Relaxed surfaces of TiC4Ta4As (P63/mmc)

Miller indices refer to the conventional cell with roughly a = 3.2 Å, c = 27.1 Å. A slab's termination, or an adsorbate's site, needn't be the most stable one. Unless it was free, the lattice is the bulk crystal's, which may come from another functional.

A (0001) slab (4 As, 16 C, 16 Ta and 4 Ti atoms), relaxed in r2SCAN:
40
Lattice="3.1839 0 0 0 5.5147 0 0 0 42.4335" pbc="T T F"
As 1.592 4.664 7.431
Ta 1.592 0.912 9.39
Ta 0 3.633 9.351
C 1.592 2.765 10.546
C 0 5.491 10.494
Ta 0 1.84 11.828
Ta 1.592 4.587 11.812
C 1.592 0.921 13.107
C 0 3.673 13.1
Ti 1.592 2.755 14.321
Ti 0 5.508 14.315
C 0 1.84 15.573
C 1.592 4.595 15.573
Ta 1.592 0.922 16.863
Ta 0 3.68 16.863
C 0 0.001 18.126
C 1.592 2.759 18.126
Ta 0 1.839 19.299
Ta 1.592 4.598 19.299
As 1.592 0.92 21.217
As 0 3.678 21.217
Ta 0 1.841 23.134
Ta 1.592 4.596 23.135
C 0 0.001 24.307
C 1.592 2.759 24.307
Ta 1.592 0.922 25.57
Ta 0 3.679 25.571
C 0 1.838 26.861
C 1.592 4.597 26.86
Ti 1.592 2.751 28.118
Ti 0 5.512 28.112
C 1.592 0.916 29.333
C 0 3.679 29.326
Ta 0 1.829 30.621
Ta 1.592 4.598 30.606
C 0 0.008 31.887
C 1.592 2.734 31.94
Ta 0 3.669 33.043
Ta 1.592 0.876 33.082
As 0 1.907 35.002

A (0001) slab (2 As, 8 C, 8 Ta and 2 Ti atoms), relaxed in r2SCAN with the first 13 atoms held:
20
Lattice="3.1839 0 0 -1.5919 2.7573 0 0 0 40.5148" pbc="T T F"
Ta 0 1.838 11.804
C 1.592 0.919 13.098
Ti 0 0 14.333
C 0 1.838 15.569
Ta 1.592 0.919 16.863
C 0 0 18.128
Ta 0 1.838 19.298
As 1.592 0.919 21.217
Ta 0 1.838 23.135
C 0 0 24.305
Ta 1.592 0.919 25.571
C 0 1.838 26.865
Ti 0 0 28.1
As 0 1.838 7.337
Ta 1.592 0.919 9.351
C 0 0 10.506
C 1.592 0.919 29.307
Ta 0 1.838 30.589
C 0 0 31.907
Ta 1.592 0.919 33.02
